Relaxed crystal structures

CsPbAs (P63mc), relaxed in r2SCAN+rVV10:
{"group": "P6_3mc", "cell": {"a": 4.346, "c": 13.606}, "sites": [["Cs", "2b", "1/3", "2/3", 0], ["Pb", "2a", 0, 0, 0.2253], ["As", "2b", "1/3", "2/3", 0.3225]]}

CsSnSb (P63mc), relaxed in r2SCAN+rVV10:
{"group": "P6_3mc", "cell": {"a": 4.464, "c": 14.157}, "sites": [["Cs", "2b", "1/3", "2/3", 0], ["Sn", "2a", 0, 0, 0.2075], ["Sb", "2b", "1/3", "2/3", 0.3052]]}

CsZnSb (P63/mmc), relaxed in r2SCAN+rVV10:
{"group": "P6_3/mmc", "cell": {"a": 4.541, "c": 11.979}, "sites": [["Cs", "2a", 0, 0, 0], ["Zn", "2c", "1/3", "2/3", 0.25], ["Sb", "2d", "1/3", "2/3", 0.75]]}

CsCdSb (P4/nmm), relaxed in r2SCAN+rVV10:
{"group": "P4/nmm", "origin": 2, "cell": {"a": 4.92, "c": 8.885}, "sites": [["Cs", "2c", 0.25, 0.25, 0.6493], ["Cd", "2a", 0.75, 0.25, 0], ["Sb", "2c", 0.25, 0.25, 0.1876]]}

CsCdSb (P63/mmc), relaxed in r2SCAN+rVV10:
{"group": "P6_3/mmc", "cell": {"a": 4.847, "c": 11.705}, "sites": [["Cs", "2a", 0, 0, 0], ["Cd", "2c", "1/3", "2/3", 0.25], ["Sb", "2d", "1/3", "2/3", 0.75]]}

CsBiSb (C2/m), relaxed in r2SCAN+rVV10:
{"group": "C2/m", "cell": {"a": 14.626, "b": 4.271, "c": 10.408, "beta": 125.4}, "sites": [["Cs", "4i", 0.8144, 0, 0.3341], ["Bi", "4i", 0.0785, 0, 0.9487], ["Sb", "4i", 0.4732, 0, 0.7163]]}

CsPbP (P63mc), relaxed in r2SCAN+rVV10:
{"group": "P6_3mc", "cell": {"a": 4.219, "c": 13.614}, "sites": [["Cs", "2b", "1/3", "2/3", 0], ["Pb", "2a", 0, 0, 0.2312], ["P", "2b", "1/3", "2/3", 0.3254]]}

CsSnAs (P63mc), relaxed in r2SCAN:
{"group": "P6_3mc", "cell": {"a": 4.231, "c": 13.999}, "sites": [["Cs", "2b", "1/3", "2/3", 0], ["Sn", "2a", 0, 0, 0.2241], ["As", "2b", "1/3", "2/3", 0.3156]]}

CsPbSb (C2/m), relaxed in r2SCAN:
{"group": "C2/m", "cell": {"a": 14.337, "b": 4.623, "c": 9.123, "beta": 120.68}, "sites": [["Cs", "4i", 0.9428, 0, 0.6713], ["Pb", "4i", 0.3342, 0, 0.9397], ["Sb", "4i", 0.3125, 0, 0.2607]]}

CsPbSb (P63mc), relaxed in r2SCAN+rVV10:
{"group": "P6_3mc", "cell": {"a": 4.611, "c": 13.832}, "sites": [["Cs", "2b", "1/3", "2/3", 0], ["Pb", "2a", 0, 0, 0.2101], ["Sb", "2b", "1/3", "2/3", 0.3119]]}

CsPbSb (R-3m), relaxed in r2SCAN+rVV10:
{"group": "R-3m", "cell": {"a": 4.589, "c": 41.773}, "sites": [["Cs", "3a", 0, 0, 0], ["Cs", "3b", 0, 0, 0.5], ["Pb", "6c", 0, 0, 0.2341], ["Sb", "6c", 0, 0, 0.3988]]}

CsZnBi (P63/mmc), relaxed in r2SCAN+rVV10:
{"group": "P6_3/mmc", "cell": {"a": 4.687, "c": 12.038}, "sites": [["Cs", "2a", 0, 0, 0], ["Zn", "2c", "1/3", "2/3", 0.25], ["Bi", "2d", "1/3", "2/3", 0.75]]}

CsPbSb (P3m1), relaxed in r2SCAN:
{"group": "P3m1", "cell": {"a": 4.682, "c": 6.863}, "sites": [["Cs", "1a", 0, 0, 0], ["Pb", "1b", "1/3", "2/3", 0.4181], ["Sb", "1c", "2/3", "1/3", 0.6191]]}

CsSnSb (P3m1), relaxed in r2SCAN:
{"group": "P3m1", "cell": {"a": 4.523, "c": 7.061}, "sites": [["Cs", "1a", 0, 0, 0], ["Sn", "1b", "1/3", "2/3", 0.4134], ["Sb", "1c", "2/3", "1/3", 0.6064]]}

CsPbSb (P3m1), relaxed in r2SCAN+rVV10:
{"group": "P3m1", "cell": {"a": 4.647, "c": 6.746}, "sites": [["Cs", "1a", 0, 0, 0], ["Pb", "1b", "1/3", "2/3", 0.4119], ["Sb", "1c", "2/3", "1/3", 0.6166]]}
